Relaxed point defects in Al3Te4Ga (P3m1)

Each is one defect in a periodic cell, named by the atoms that it adds and removes. Nearby atoms may have rearranged, and its site needn't be the most stable one. Unless it was free, the lattice is the bulk crystal's, which may come from another functional.

One interstitial Al atom (Al22Ga7Te28, charge +3), relaxed in r2SCAN+rVV10:
57
Lattice="8.1503 7.0584 0 -2.0376 10.5875 0 0 0 17.2873" pbc="T T T"
Te 0.025 4.719 1.72
Te 4.1 4.714 1.726
Te 2.053 8.226 1.735
Te 6.113 8.238 1.733
Te 4.094 11.752 1.727
Te 6.116 15.299 1.72
Te 0.012 11.768 2.121
Al 2.054 5.87 3.037
Al 6.124 5.896 3.036
Al 4.064 9.411 3.039
Al 6.119 12.945 3.011
Al -0.183 2.472 3.099
Al 0 9.195 3.103
Al 2.232 13.05 3.098
Al 2.048 5.882 5.607
Al 6.121 5.89 5.606
Al 4.081 9.414 5.608
Al 6.117 12.942 5.592
Al -0.038 2.385 5.655
Al -0.002 9.363 5.66
Al 2.091 12.962 5.655
Te 0.013 11.768 6.809
Te 0.013 4.735 6.886
Te 4.096 4.724 6.889
Te 2.069 8.226 6.887
Te 6.108 8.229 6.895
Te 4.115 11.753 6.891
Te 6.101 15.275 6.892
Te -0.102 2.387 10.39
Te -0.034 9.323 10.393
Te 2.081 12.972 10.393
Te 2.004 5.88 10.502
Te 6.081 5.875 10.484
Te 4.043 9.389 10.477
Te 6.085 12.936 10.502
Al -0.026 11.757 11.384
Al -0.02 4.688 11.724
Al 4.048 4.691 11.717
Al 2.013 8.242 11.726
Al 6.1 8.223 11.718
Al 4.052 11.741 11.707
Al 6.089 15.295 11.719
Ga -0.026 11.746 13.831
Ga 3.971 4.821 14.215
Ga 0.01 4.863 14.217
Ga 6.043 8.103 14.219
Ga 2.165 8.227 14.224
Ga 4.179 11.65 14.201
Ga 5.943 15.24 14.215
Te 1.941 12.88 15.347
Te 0.043 2.326 15.368
Te -0.038 9.477 15.373
Te 6.025 5.832 15.584
Te 1.995 5.935 15.602
Te 4.116 9.394 15.582
Te 6.076 12.94 15.566
Al -0.02 11.758 16.793

One interstitial Al atom (Al22Ga7Te28, charge -1), loosely relaxed in r2SCAN+rVV10:
57
Lattice="8.1503 7.0584 0 -2.0376 10.5875 0 0 0 17.2873" pbc="T T T"
Te 0.057 4.669 1.704
Te 4.129 4.682 1.711
Te 2.091 8.203 1.695
Te 6.17 8.201 1.714
Te 0.05 11.736 1.703
Te 4.128 11.714 1.722
Te 6.159 15.262 1.715
Al 0.045 2.322 2.984
Al 2.078 5.857 2.973
Al 6.154 5.855 2.99
Al 0.048 9.381 2.971
Al 4.118 9.365 2.988
Al 2.08 12.91 2.974
Al 6.159 12.903 2.978
Al 0.048 2.324 5.546
Al 2.08 5.855 5.535
Al 0.042 9.38 5.534
Al 4.114 9.389 5.549
Al 2.083 12.907 5.537
Al 6.149 12.913 5.539
Al 6.162 5.847 5.55
Te 0.049 4.683 6.811
Te 4.124 4.671 6.812
Te 2.086 8.203 6.815
Te 6.163 8.205 6.815
Te 0.057 11.728 6.814
Te 4.127 11.741 6.829
Te 6.174 15.259 6.823
Te 0.093 2.461 10.311
Te 6.116 5.88 10.291
Te 4.089 9.533 10.408
Te 2.035 5.95 10.475
Te 0.133 9.433 10.529
Te 1.976 12.957 10.539
Te 6.1 13.091 10.507
Al 6.223 8.269 11.501
Al -0.026 4.764 11.668
Al 4.107 4.789 11.687
Al 4.083 11.862 11.712
Al 2.259 8.215 11.839
Al -0.156 11.718 11.825
Al 6.143 15.591 11.756
Ga 4.643 7.564 13.42
Al 7.601 7.535 13.588
Ga 0.017 4.686 14.149
Ga 4.066 4.712 14.157
Ga 4.119 11.729 14.198
Ga 6.141 15.203 14.191
Ga 1.94 8.313 14.299
Ga 0.178 11.914 14.291
Te 0.043 2.373 15.449
Te 6.133 5.997 15.368
Te 4.099 9.37 15.443
Te 2.01 5.871 15.466
Te -0.11 9.489 15.516
Te 6.148 12.882 15.503
Te 2.217 13.004 15.593

One interstitial Al atom (Al22Ga7Te28, charge -3), loosely relaxed in r2SCAN+rVV10:
57
Lattice="8.1503 7.0584 0 -2.0376 10.5875 0 0 0 17.2873" pbc="T T T"
Te 4.095 4.6 1.709
Te 0.03 4.639 1.807
Te 2.016 8.139 1.76
Te 6.141 8.147 1.757
Te 0.004 11.693 1.783
Te 4.091 11.656 1.785
Te 6.12 15.24 1.78
Al -0.007 2.278 3.045
Al 2.125 5.796 3.045
Al 6.051 5.796 3.046
Al 0.009 9.337 3.047
Al 4.071 9.264 3.041
Al 2.055 12.854 3.039
Al 6.097 12.873 3.03
Al -0.006 2.283 5.597
Al 2.111 5.803 5.59
Al 6.057 5.789 5.589
Al 0.016 9.327 5.602
Al 4.075 9.305 5.584
Al 2.082 12.854 5.593
Al 6.087 12.863 5.578
Te 0.016 4.658 6.831
Te 0.022 11.697 6.849
Te 6.116 15.219 6.85
Te 4.084 4.595 6.924
Te 2.053 8.149 6.882
Te 6.127 8.151 6.873
Te 4.104 11.667 6.889
Te -0.072 2.566 10.318
Te 5.995 5.972 10.416
Te -0.048 9.458 10.37
Te 1.982 12.988 10.55
Te 1.928 6.01 10.589
Te 4.106 9.474 10.599
Te 5.972 13.09 10.658
Al 4.008 4.781 11.718
Al -0.226 11.796 11.704
Al -0.139 4.795 11.792
Al 6.34 8.242 11.823
Al 1.987 8.467 11.789
Al 3.963 11.762 11.944
Al 6.028 15.599 11.851
Ga 1.371 11.173 13.6
Al 0.142 0.321 13.651
Ga 5.886 9.168 14.136
Ga 4.096 4.81 14.189
Ga 1.939 8.23 14.242
Ga 0 4.667 14.278
Ga 5.897 15.057 14.311
Ga 4.177 11.859 14.431
Te 6.071 6.156 15.331
Te -0.171 9.473 15.402
Te 0.036 2.326 15.51
Te 2.029 5.899 15.525
Te 2.026 13.095 15.503
Te 3.739 9.513 15.726
Te 6.247 12.797 15.841

One interstitial Te atom (Al21Ga7Te29, charge +2), relaxed in r2SCAN+rVV10:
57
Lattice="8.1503 7.0584 0 -2.0376 10.5875 0 0 0 17.2873" pbc="T T T"
Te 0.067 4.775 1.792
Te 4.124 4.772 1.849
Te 2.062 8.271 1.763
Te 6.124 8.258 1.795
Te 6.139 15.352 1.756
Te 0.012 11.803 2.133
Te 4.172 11.78 2.154
Al -0.134 2.495 3.114
Al 2.09 5.949 3.113
Al 6.159 5.922 3.121
Al 0.026 9.292 3.142
Al 6.297 13.102 3.138
Al 4.075 9.293 3.165
Al 2.086 13.129 3.297
Al 0.032 2.385 5.687
Al 2.091 5.942 5.679
Al 6.144 5.899 5.682
Al 0.016 9.402 5.713
Al 4.073 9.408 5.718
Al 6.148 13.004 5.705
Al 2.074 13.033 5.821
Te 0.054 4.743 6.903
Te 6.158 8.262 6.922
Te 0.018 11.779 6.934
Te 4.14 11.779 6.944
Te 4.113 4.803 7.023
Te 2.054 8.257 6.999
Te 6.129 15.327 6.989
Te -0.091 2.378 10.35
Te 1.978 5.879 10.428
Te 6.126 5.886 10.414
Te -0.036 9.345 10.367
Te 4.046 9.334 10.379
Te 6.12 12.942 10.356
Te 2.003 12.92 10.492
Al -0.13 11.704 11.533
Al 4.133 11.693 11.547
Al 4.064 4.756 11.615
Al -0.036 4.687 11.682
Al 2.007 8.234 11.683
Al 6.104 8.223 11.691
Al 6.096 15.254 11.674
Ga -0.357 11.565 13.982
Ga 4.326 11.571 14.008
Ga 4.044 4.968 14.084
Ga -0.01 4.695 14.171
Ga 2.006 8.244 14.171
Ga 6.124 8.203 14.19
Ga 6.06 15.233 14.159
Te 1.965 12.872 14.627
Te -0.08 9.385 15.442
Te -0.018 2.353 15.489
Te 6.087 5.847 15.484
Te 1.997 5.887 15.48
Te 4.065 9.378 15.462
Te 6.074 12.903 15.478
Te 2.053 12.064 17.266

One interstitial Te atom (Al21Ga7Te29, charge -2), loosely relaxed in r2SCAN+rVV10:
57
Lattice="8.1503 7.0584 0 -2.0376 10.5875 0 0 0 17.2873" pbc="T T T"
Te -0.446 11.453 1.103
Te 4.169 11.792 1.467
Te 4.164 4.71 1.554
Te 0.226 4.592 1.747
Te 6.025 8.362 1.672
Te 6.106 15.154 1.694
Te 1.983 8.268 1.801
Al 6.11 5.968 2.802
Al 6.204 12.739 2.815
Al 0.162 2.134 2.881
Al 2.223 5.844 2.95
Al -0.134 9.56 2.862
Al 3.996 9.588 2.916
Al 3.465 13.698 3.427
Te 1.286 12.336 3.953
Al 6.006 5.595 5.327
Al 5.656 12.986 5.272
Al -0.179 9.509 5.443
Al -0.058 2.178 5.466
Al 1.993 5.787 5.484
Al 3.979 9.468 5.476
Al 1.796 12.768 6.359
Te -0.137 4.633 6.535
Te 5.954 8.099 6.635
Te 1.903 8.238 6.626
Te 6.028 15.184 6.698
Te 3.999 4.746 6.957
Te 4.107 11.66 7.039
Te -0.397 11.553 7.218
Te -0.066 2.371 10.418
Te 1.992 5.878 10.37
Te 6.078 5.892 10.377
Te -0.042 9.387 10.431
Te 4.032 9.402 10.377
Te 1.991 12.938 10.429
Te 6.067 12.946 10.37
Al -0.041 4.732 11.654
Al 4.047 4.728 11.656
Al 2.024 8.212 11.655
Al 6.065 8.234 11.667
Al 4.059 11.749 11.656
Al -0.058 11.758 11.669
Al 6.059 15.28 11.663
Ga -0.023 4.739 14.12
Ga 4.053 4.725 14.14
Ga 2.038 8.208 14.119
Ga 6.07 8.243 14.142
Ga -0.049 11.761 14.146
Ga 4.054 11.763 14.137
Ga 6.065 15.29 14.132
Te -0.064 2.398 15.38
Te 2.002 5.884 15.433
Te 6.078 5.898 15.426
Te -0.019 9.369 15.359
Te 4.025 9.416 15.42
Te 1.991 12.945 15.388
Te 6.08 12.948 15.409

One interstitial Te atom (Al21Ga7Te29, charge +1, atomic moments summing to 0.6 μB), loosely relaxed in r2SCAN+rVV10:
57
Lattice="8.1503 7.0584 0 -2.0376 10.5875 0 0 0 17.2873" pbc="T T T"
Te 2.057 8.276 1.845
Te 6.137 15.326 1.848
Te 0.048 4.742 1.858
Te 4.104 4.764 1.915
Te 6.134 8.257 1.862
Te -0.022 11.802 2.053
Te 4.157 11.766 2.194
Al -0.073 2.437 3.194
Al 2.056 5.939 3.156
Al 6.146 5.92 3.159
Al 4.088 9.311 3.215
Al 0.013 9.378 3.173
Al 6.259 13.044 3.204
Al 2.029 13.049 3.265
Al -0.001 2.395 5.744
Al 2.058 5.925 5.715
Al 6.136 5.914 5.715
Al 0.01 9.425 5.728
Al 4.081 9.397 5.757
Al 2.047 13.005 5.796
Al 6.16 12.989 5.75
Te 0.045 4.742 6.993
Te 4.103 4.776 7.016
Te 2.039 8.255 7.01
Te 6.142 8.252 6.999
Te 0.008 11.785 6.984
Te 4.119 11.78 6.965
Te 6.128 15.333 7
Te -0.092 2.38 10.331
Te -0.029 9.33 10.349
Te 6.136 12.939 10.328
Te 1.975 5.884 10.398
Te 6.157 5.881 10.371
Te 4.047 9.3 10.355
Te 2.005 12.918 10.479
Al -0.143 11.688 11.504
Al 4.155 11.668 11.497
Al 4.076 4.787 11.563
Al -0.027 4.685 11.67
Al 2.009 8.226 11.683
Al 6.115 8.204 11.677
Al 6.103 15.244 11.668
Ga -0.38 11.557 13.947
Ga 4.352 11.564 13.946
Ga 4.048 5.02 14.017
Ga -0.017 4.704 14.16
Ga 6.114 8.196 14.175
Ga 2.003 8.251 14.17
Ga 6.079 15.251 14.154
Te 1.964 12.9 14.435
Te -0.069 9.409 15.449
Te 4.069 9.393 15.436
Te -0.021 2.354 15.462
Te 6.081 5.837 15.471
Te 2.005 5.882 15.461
Te 6.065 12.909 15.455
Te 2.271 12.272 17.033

One interstitial Te atom (Al21Ga7Te29, charge +3, atomic moments summing to 0.6 μB), relaxed in r2SCAN+rVV10:
57
Lattice="8.1503 7.0584 0 -2.0376 10.5875 0 0 0 17.2873" pbc="T T T"
Te 0.18 4.728 1.736
Te 2.137 8.285 1.742
Te 4.239 4.81 1.777
Te 4.225 11.851 1.774
Te 6.27 15.384 1.909
Te 6.301 8.315 2.001
Te 0.227 11.861 2.087
Al 2.165 5.944 3.065
Al 4.069 9.529 3.051
Al 6.303 12.902 3.057
Al 2.316 13.123 3.14
Al 0.185 2.524 3.228
Al 6.211 5.9 3.177
Al 0.196 9.425 3.189
Al 2.125 5.933 5.64
Al 4.193 9.437 5.635
Al 6.257 13.007 5.637
Al 6.211 5.928 5.728
Al 0.124 9.443 5.731
Al 2.144 13.01 5.71
Al 0.114 2.456 5.763
Te 4.155 4.766 6.939
Te 2.188 8.269 6.927
Te 6.216 8.298 6.933
Te 0.125 11.811 6.943
Te 4.22 11.803 6.85
Te 6.224 15.322 6.942
Te 0.113 4.809 6.978
Te 1.978 12.882 10.305
Te -0.139 2.295 10.438
Te 5.961 5.791 10.358
Te -0.127 9.3 10.409
Te 3.898 9.378 10.388
Te 5.983 12.841 10.434
Te 1.895 5.819 10.503
Al -0.047 11.702 11.508
Al 3.959 4.588 11.629
Al 5.926 8.145 11.559
Al 5.958 15.214 11.613
Al -0.14 4.616 11.697
Al 1.918 8.192 11.691
Al 3.939 11.703 11.689
Ga 5.785 8.082 14.014
Ga 0.048 11.701 13.963
Ga 3.832 4.524 14.106
Ga 5.867 15.198 14.08
Ga -0.167 4.897 14.198
Ga 2.101 8.113 14.195
Ga 3.932 11.718 14.182
Te -0.167 2.229 15.053
Te 5.846 5.783 15.345
Te -0.171 9.355 15.269
Te 1.921 5.807 15.51
Te 3.99 9.378 15.518
Te 1.861 12.84 15.506
Te 5.923 12.939 15.513
Te 0.082 0.252 17.131

One interstitial Te atom (Al21Ga7Te29, charge -1, atomic moments summing to 0.4 μB), loosely relaxed in r2SCAN+rVV10:
57
Lattice="8.1503 7.0584 0 -2.0376 10.5875 0 0 0 17.2873" pbc="T T T"
Te -0.399 11.518 1.148
Te 4.227 11.723 1.374
Te 4.111 4.726 1.465
Te 6.021 8.289 1.731
Te 6.103 15.201 1.662
Te 0.145 4.636 1.771
Te 1.979 8.267 1.775
Al 6.059 5.878 2.817
Al 6.133 12.818 2.816
Al 0.124 2.166 2.869
Al 2.19 5.848 2.936
Al -0.115 9.581 2.864
Al 3.988 9.564 2.92
Al 3.396 13.622 3.15
Te 1.394 12.339 4.038
Al 5.966 5.703 5.402
Al 5.802 12.916 5.377
Al -0.023 2.203 5.459
Al 2.01 5.815 5.481
Al -0.157 9.506 5.457
Al 3.95 9.495 5.482
Al 1.832 12.784 6.457
Te -0.12 4.65 6.579
Te 5.976 8.149 6.634
Te 1.907 8.237 6.668
Te 6.005 15.213 6.688
Te 3.988 4.772 7.006
Te 4.144 11.65 7.097
Te -0.386 11.564 7.24
Te -0.074 2.373 10.418
Te 1.99 5.872 10.353
Te 6.073 5.883 10.373
Te -0.037 9.38 10.425
Te 4.023 9.383 10.387
Te 6.07 12.939 10.38
Te 1.982 12.933 10.452
Al -0.03 4.73 11.652
Al 4.039 4.731 11.655
Al 2.015 8.196 11.657
Al 6.064 8.221 11.663
Al -0.073 11.746 11.666
Al 4.06 11.735 11.652
Al 6.063 15.28 11.65
Ga -0.016 4.726 14.112
Ga 4.054 4.722 14.133
Ga 2.02 8.202 14.118
Ga 6.074 8.231 14.132
Ga 4.057 11.745 14.125
Ga -0.055 11.751 14.135
Ga 6.072 15.287 14.112
Te -0.067 2.384 15.375
Te 1.998 5.877 15.422
Te 6.088 5.888 15.407
Te -0.036 9.373 15.363
Te 4.021 9.396 15.402
Te 1.993 12.936 15.361
Te 6.08 12.945 15.383

Ga in place of one Te atom (Al21Ga8Te27, charge +1), relaxed in r2SCAN+rVV10:
56
Lattice="8.1503 7.0584 0 -2.0376 10.5875 0 0 0 17.2873" pbc="T T T"
Te 0.001 11.773 1.748
Te 0.011 4.694 1.751
Te 4.094 4.712 1.763
Te 2.053 8.232 1.77
Te 6.145 8.245 1.751
Te 4.087 11.764 1.774
Te 6.129 15.296 1.767
Al 0.008 2.357 3.046
Al 2.037 5.876 3.029
Al 6.122 5.895 3.03
Al 0.007 9.422 3.03
Al 4.091 9.405 3.029
Al 2.032 12.944 3.027
Al 6.124 12.939 3.031
Al 0.009 2.353 5.609
Al 2.037 5.879 5.593
Al 6.126 5.892 5.594
Al 0.01 9.417 5.595
Al 4.089 9.41 5.592
Al 2.044 12.939 5.591
Al 6.122 12.937 5.595
Te 0.013 4.705 6.879
Te 4.095 4.709 6.856
Te 2.059 8.233 6.861
Te 6.13 8.238 6.879
Te 0.023 11.765 6.877
Te 4.092 11.76 6.864
Te 6.132 15.29 6.863
Te 0.021 9.347 10.413
Te 2.103 12.948 10.396
Te 0.065 2.289 10.507
Te 2.046 5.84 10.477
Te 6.121 5.883 10.501
Te 4.063 9.388 10.498
Te 6.104 12.913 10.495
Al 0.01 4.656 11.689
Al 4.096 4.671 11.734
Al 2.026 8.181 11.736
Al 6.139 8.242 11.719
Al 0.168 11.676 11.692
Al 4.063 11.748 11.741
Al 6.142 15.285 11.728
Ga 4.046 4.74 14.222
Ga -0.168 4.862 14.192
Ga 1.909 8.161 14.224
Ga 5.923 8.358 14.222
Ga 0.149 11.74 14.162
Ga 3.999 11.784 14.223
Ga 6.064 15.399 14.211
Ga 0.11 2.307 14.671
Te 6.092 6.028 15.515
Te -0.043 9.431 15.523
Te 3.94 9.401 15.524
Te 2.038 12.995 15.547
Te 6.03 12.99 15.512
Te 1.939 5.762 15.552

Ga in place of one Te atom (Al21Ga8Te27, charge +3), loosely relaxed in r2SCAN+rVV10:
56
Lattice="8.1503 7.0584 0 -2.0376 10.5875 0 0 0 17.2873" pbc="T T T"
Te 0.047 4.766 1.8
Te 6.119 8.229 1.799
Te 0.078 11.758 1.805
Te 4.12 4.73 1.881
Te 2.078 8.25 1.887
Te 4.129 11.785 1.876
Te 6.153 15.304 1.891
Al 0.031 2.374 2.934
Al 2.058 5.891 3.126
Al 6.148 5.919 3.129
Al 0.028 9.443 3.125
Al 4.122 9.425 3.121
Al 6.164 12.944 3.134
Al 2.062 12.958 3.113
Al 0.036 2.368 5.469
Al 2.126 5.91 5.703
Al 6.193 5.865 5.706
Al 0.035 9.347 5.695
Al 4.081 9.457 5.702
Al 6.101 12.943 5.714
Al 2.116 13.021 5.686
Te 0.065 4.63 6.916
Te 6.242 8.292 6.921
Te 0.008 11.807 6.863
Te 4.152 4.745 7.001
Te 2.092 8.243 7.004
Te 4.093 11.78 7.002
Te 6.175 15.279 7.012
Ga 0.213 2.328 8.909
Te 1.897 5.833 10.438
Te 6.122 5.961 10.431
Te 4.087 9.354 10.421
Te -0.089 9.534 10.423
Te 6.117 12.839 10.428
Te 1.94 12.998 10.423
Al 4.036 4.771 11.648
Al 1.95 8.259 11.639
Al 4.002 11.74 11.644
Al -0.232 11.973 11.641
Al 6.108 15.265 11.644
Al -0.037 4.578 11.776
Al 6.007 8.205 11.855
Ga 4.044 4.737 14.125
Ga 1.992 8.239 14.113
Ga 4.015 11.751 14.117
Ga 6.077 15.263 14.12
Ga -0.135 11.838 14.195
Ga -0.055 4.624 14.297
Ga 6.136 8.274 14.349
Te -0.062 9.437 15.339
Te 1.981 5.903 15.389
Te 6.076 5.858 15.416
Te 3.986 9.418 15.418
Te 6.02 12.936 15.408
Te 1.966 12.958 15.357
Te -0.045 2.359 15.628

Ga in place of one Te atom (Al21Ga8Te27, charge -1), relaxed in r2SCAN+rVV10:
56
Lattice="8.1503 7.0584 0 -2.0376 10.5875 0 0 0 17.2873" pbc="T T T"
Te 0.013 4.694 1.716
Te 4.089 4.705 1.741
Te 2.049 8.237 1.744
Te 6.139 8.242 1.724
Te -0.002 11.775 1.719
Te 6.127 15.295 1.739
Te 4.087 11.766 1.75
Al 0.003 2.359 3.02
Al 2.035 5.878 3.001
Al 6.118 5.89 3.004
Al 0.001 9.424 3.004
Al 4.086 9.408 3.007
Al 2.03 12.941 3.007
Al 6.124 12.94 3.004
Al 0.002 2.356 5.584
Al 2.031 5.879 5.565
Al 6.116 5.891 5.568
Al -0.001 9.422 5.568
Al 4.083 9.413 5.57
Al 2.035 12.938 5.571
Al 6.116 12.94 5.569
Te 4.085 4.708 6.837
Te 2.047 8.235 6.836
Te 4.086 11.766 6.847
Te 6.123 15.294 6.844
Te 0.007 4.709 6.859
Te 6.124 8.237 6.858
Te 0.012 11.766 6.86
Te 4.067 9.418 10.45
Te 2.03 5.868 10.486
Te 6.096 5.888 10.468
Te -0.014 9.405 10.477
Te 2.027 12.915 10.468
Te 6.104 12.934 10.485
Te -0.017 2.346 10.625
Al 4.08 4.68 11.729
Al 2.049 8.233 11.726
Al 4.074 11.754 11.738
Al 6.101 15.295 11.734
Al 6.041 8.204 11.841
Al 0.045 11.723 11.843
Al 0 4.757 11.856
Ga 4.064 4.655 14.213
Ga 2.057 8.233 14.207
Ga 4.095 11.764 14.223
Ga 6.087 15.325 14.214
Ga 6.109 8.25 14.336
Ga -0.03 11.754 14.337
Ga 0.027 4.694 14.354
Ga -0.009 2.354 14.915
Te 2.086 5.909 15.497
Te 6.052 5.863 15.48
Te -0.008 9.357 15.483
Te 4.027 9.438 15.507
Te 2.049 12.909 15.498
Te 6.096 12.988 15.468

Ga in place of one Te atom (Al21Ga8Te27, charge -3), relaxed in r2SCAN+rVV10:
56
Lattice="8.1503 7.0584 0 -2.0376 10.5875 0 0 0 17.2873" pbc="T T T"
Te 6.172 8.237 1.625
Te 4.09 4.703 1.721
Te 2.056 8.241 1.748
Te 0.008 11.802 1.66
Te 4.107 11.761 1.698
Te 6.137 15.319 1.749
Te 0.014 4.749 1.752
Al 0.001 2.356 2.947
Al 2.068 5.884 3.011
Al 6.094 5.893 2.996
Al 4.125 9.392 2.968
Al 0.025 9.468 2.989
Al 2.082 12.918 2.993
Al 6.077 12.975 3.01
Al 0.001 2.326 5.514
Al 6.107 5.816 5.541
Al 0.027 9.434 5.543
Al 4.118 9.396 5.523
Al 2.096 12.936 5.543
Al 2.06 5.861 5.565
Al 6.054 12.961 5.557
Te -0.008 4.696 6.78
Te 2.079 8.239 6.798
Te 6.153 8.21 6.817
Te 0.022 11.791 6.816
Te 6.155 15.307 6.845
Te 4.085 4.689 6.875
Te 4.09 11.727 6.863
Te 4.065 9.426 10.436
Te 2.002 5.861 10.495
Te 6.089 5.899 10.454
Te -0.03 9.429 10.451
Te 1.988 12.934 10.484
Te 6.111 12.917 10.499
Te -0.036 2.355 10.627
Al 4.076 4.708 11.725
Al 2.035 8.249 11.691
Al 4.05 11.762 11.724
Al 6.097 15.295 11.707
Al 6.045 8.218 11.895
Al 0.003 11.736 11.9
Al -0.005 4.722 11.953
Ga 4.08 4.681 14.206
Ga 2.037 8.236 14.163
Ga 4.081 11.774 14.206
Ga 6.083 15.304 14.186
Ga 6.229 8.332 14.396
Ga -0.187 11.822 14.397
Ga 0.025 4.502 14.461
Te -0.019 9.341 15.445
Ga -0.032 2.309 15.536
Te 2.086 5.925 15.464
Te 6.074 5.861 15.462
Te 4.001 9.437 15.457
Te 2.027 12.916 15.454
Te 6.081 12.984 15.456

Ga in place of one Te atom (Al21Ga8Te27, charge +2, atomic moments summing to 0.5 μB), loosely relaxed in r2SCAN+rVV10:
56
Lattice="8.1503 7.0584 0 -2.0376 10.5875 0 0 0 17.2873" pbc="T T T"
Te 4.133 4.725 1.788
Te 0.056 4.768 1.779
Te 2.093 8.249 1.806
Te 6.124 8.227 1.778
Te 0.092 11.759 1.788
Te 4.134 11.777 1.795
Te 6.157 15.3 1.802
Al 0.038 2.372 2.915
Al 2.095 5.898 3.069
Al 6.155 5.892 3.073
Al 0.036 9.411 3.062
Al 4.111 9.434 3.072
Al 2.097 12.971 3.058
Al 6.149 12.952 3.076
Al 0.04 2.367 5.444
Al 6.186 5.843 5.644
Al 2.147 5.91 5.638
Al 0.043 9.332 5.625
Al 4.073 9.459 5.644
Al 2.142 13.018 5.624
Al 6.104 12.95 5.65
Te 0.07 4.67 6.836
Te 6.21 8.268 6.846
Te 0.049 11.779 6.774
Te 4.152 4.734 6.968
Te 2.097 8.236 6.957
Te 4.106 11.775 6.962
Te 6.178 15.282 6.962
Ga 0.183 2.287 8.833
Te 1.834 5.778 10.518
Te 6.156 6.019 10.522
Te 4.131 9.333 10.518
Te -0.094 9.555 10.495
Te 6.111 12.8 10.506
Te 1.857 13.014 10.498
Al 4.035 4.811 11.692
Al 1.948 8.233 11.693
Al 3.951 11.744 11.682
Al 6.113 15.25 11.693
Al -0.094 4.348 11.834
Al -0.373 12.012 11.754
Al 6.301 8.399 11.869
Ga 4.036 4.756 14.175
Ga 1.976 8.246 14.173
Ga 3.986 11.77 14.164
Ga 6.076 15.274 14.175
Ga -0.068 4.641 14.33
Ga -0.143 11.835 14.28
Ga 6.126 8.288 14.373
Te 1.971 5.909 15.448
Te -0.068 9.434 15.432
Te 1.952 12.983 15.427
Te 6.072 5.876 15.467
Te 3.979 9.43 15.464
Te 6.007 12.942 15.459
Te -0.061 2.375 15.701

Al in place of one Ga atom (Al22Ga6Te28, charge -2), loosely relaxed in r2SCAN+rVV10:
56
Lattice="8.1503 7.0584 0 -2.0376 10.5875 0 0 0 17.2873" pbc="T T T"
Te 0.018 4.688 1.73
Te 4.083 4.692 1.701
Te 2.045 8.218 1.735
Te 6.119 8.223 1.73
Te 0.012 11.745 1.729
Te 4.085 11.749 1.72
Te 6.128 15.279 1.726
Al 0.004 2.336 3
Al 2.052 5.863 2.998
Al 6.106 5.864 2.986
Al 0.001 9.397 3.007
Al 4.076 9.405 3.003
Al 2.043 12.935 2.985
Al 6.115 12.924 2.995
Al 6.122 5.873 5.55
Al 0.009 2.343 5.563
Al 2.047 5.873 5.559
Al 0.011 9.397 5.569
Al 4.082 9.405 5.566
Al 2.058 12.93 5.55
Al 6.115 12.932 5.56
Te 0.015 4.7 6.836
Te 4.097 4.693 6.834
Te 2.059 8.22 6.85
Te 6.13 8.222 6.838
Te 0.028 11.757 6.834
Te 6.127 15.285 6.843
Te 4.094 11.754 6.853
Te 0.002 2.425 10.335
Te 0.049 9.466 10.419
Te 2.152 12.983 10.43
Te 2.041 5.888 10.539
Te 6.067 5.925 10.45
Te 4.221 9.403 10.645
Te 6.124 13.11 10.599
Al -0.046 4.703 11.709
Al 2.079 8.306 11.697
Al 0.078 11.901 11.692
Al 4.111 4.706 11.777
Al 4.146 11.79 11.776
Al 6.119 15.69 11.895
Al 6.6 8.027 11.964
Al -1.262 11.11 13.646
Ga -0.043 4.616 14.198
Ga 1.913 8.223 14.163
Ga 4.041 4.618 14.262
Ga 5.928 8.282 14.323
Ga 3.938 11.819 14.258
Ga 5.995 15.163 14.299
Te 1.96 5.866 15.443
Te -0.118 9.421 15.417
Te -0.072 2.3 15.512
Te 6.009 5.876 15.549
Te 3.849 9.436 15.525
Te 6.076 12.819 15.547
Te 1.944 12.933 15.506

Al in place of one Te atom (Al22Ga7Te27, charge +1), relaxed in r2SCAN+rVV10:
56
Lattice="8.1503 7.0584 0 -2.0376 10.5875 0 0 0 17.2873" pbc="T T T"
Te 0.009 4.687 1.732
Te 4.094 4.713 1.749
Te 6.148 8.248 1.735
Te -0.004 11.776 1.724
Te 6.126 15.293 1.748
Te 2.049 8.231 1.758
Te 4.087 11.762 1.768
Al 0.008 2.356 3.035
Al 2.034 5.873 3.01
Al 6.123 5.895 3.012
Al 0.001 9.424 3.008
Al 4.09 9.402 3.017
Al 2.028 12.944 3.008
Al 6.125 12.939 3.016
Al 0.008 2.352 5.599
Al 2.031 5.876 5.574
Al 6.123 5.894 5.576
Al 0.004 9.422 5.574
Al 4.086 9.408 5.58
Al 2.038 12.936 5.573
Al 6.122 12.937 5.58
Te 4.091 4.707 6.833
Te 2.048 8.232 6.84
Te 4.089 11.764 6.845
Te 6.13 15.293 6.844
Te 0.01 4.704 6.867
Te 6.126 8.237 6.867
Te 0.021 11.763 6.865
Te 0.041 2.263 10.538
Te 2.043 5.832 10.488
Te 6.106 5.876 10.493
Te 0.007 9.372 10.488
Te 4.044 9.384 10.469
Te 2.061 12.925 10.461
Te 6.091 12.911 10.504
Al 0 4.636 11.67
Al 2.033 8.176 11.744
Al 6.086 8.228 11.738
Al 4.059 11.722 11.748
Al 6.116 15.281 11.741
Al 4.098 4.669 11.751
Al 0.12 11.696 11.805
Ga 4.083 4.742 14.236
Ga -0.098 4.918 14.156
Ga 1.939 8.181 14.231
Ga 5.936 8.383 14.228
Ga 4.048 11.76 14.233
Ga 6.077 15.401 14.222
Ga 0.145 11.799 14.295
Al 0.06 2.27 14.919
Te 6.115 6.021 15.528
Te -0.027 9.403 15.545
Te 6.085 12.964 15.516
Te 1.969 5.756 15.564
Te 3.945 9.384 15.559
Te 2.123 12.999 15.568
